Relaxed point defects in CsCdAl2As3 (Ama2)

Each is one defect in a periodic cell, named by the atoms that it adds and removes. Nearby atoms may have rearranged, and its site needn't be the most stable one. Unless it was free, the lattice is the bulk crystal's, which may come from another functional.

One Cd vacancy (Al24As36Cd11Cs12), relaxed in r2SCAN+rVV10:
83
Lattice="0 0 -10.2845 -14.2981 0 0 14.2981 15.1905 15.4268" pbc="T T T"
As -14.189 0.103 -7.577
As -10.833 0.103 -7.577
Al -8.997 1.237 -6.379
Al -1.727 1.237 -6.379
Cs 1.787 2.614 -5.225
Cs -5.362 2.604 -5.147
As -8.919 1.135 -3.922
As -1.805 1.135 -3.922
Cd -8.961 3.774 -3.835
Cd -1.763 3.774 -3.835
Cd 1.787 6.312 -3.836
Al -10.77 0.063 -2.696
Al 0.047 0.063 -2.696
Al -7.161 -0.001 -2.644
Al -3.563 -0.001 -2.644
As -7.15 5.06 -2.364
As -3.574 5.06 -2.364
As 0.01 5.051 -2.323
As 3.565 5.051 -2.323
As -12.511 1.342 -1.527
As -5.362 1.296 -1.421
Al -5.362 3.809 -1.211
Al -1.787 6.31 -1.215
Al 5.362 6.31 -1.215
Al 1.787 3.775 -1.131
Cs 1.787 7.639 0.006
Cs -5.362 7.669 0.004
Cs -9.135 2.381 0.062
Cs -1.588 2.381 0.062
As -5.362 3.929 1.249
As -1.776 6.194 1.24
As 5.351 6.194 1.24
Cd -5.362 1.282 1.283
As 1.787 3.732 1.311
Cd -1.787 8.837 1.304
Cd 5.362 8.837 1.304
Cd 1.787 11.38 1.3
Al 0.065 5.033 2.439
Al 3.51 5.033 2.439
Al -7.168 5.052 2.497
Al -3.556 5.052 2.497
As -3.569 10.134 2.788
As -0.004 10.117 2.793
As 3.579 10.117 2.793
As 7.144 10.134 2.788
As -8.962 3.776 3.731
As -1.762 3.776 3.731
As -5.362 6.362 3.724
As 1.787 6.361 3.742
Al -5.362 8.881 3.927
Al 1.787 8.873 3.936
Al -1.776 11.404 3.924
Al 5.351 11.404 3.924
Cs -1.763 7.491 5.136
Cs 5.338 7.491 5.136
Cs 8.936 12.764 5.157
Cs 1.787 12.959 5.171
Cd -5.362 6.344 6.437
As -5.362 8.998 6.386
As 1.787 8.969 6.391
As -1.779 11.276 6.383
As 5.353 11.276 6.383
Cd 5.279 13.934 6.459
Cd 12.593 13.934 6.459
Al -3.566 10.136 7.634
Al 0.012 10.132 7.63
Al 3.563 10.132 7.63
Al 7.141 10.136 7.634
As 7.134 15.189 7.909
As 10.739 15.189 7.909
As -1.786 8.837 8.873
As 5.361 8.837 8.873
As 1.787 11.425 8.867
As 8.936 11.422 8.877
Al 8.936 13.94 9.066
Al 1.787 13.967 9.057
Cs -1.742 12.606 10.29
Cs 5.316 12.606 10.29
As 1.787 13.995 11.522
As 8.936 14.054 11.529
Cd 8.936 11.413 11.591
As 5.332 13.916 14.009
As 12.541 13.916 14.009
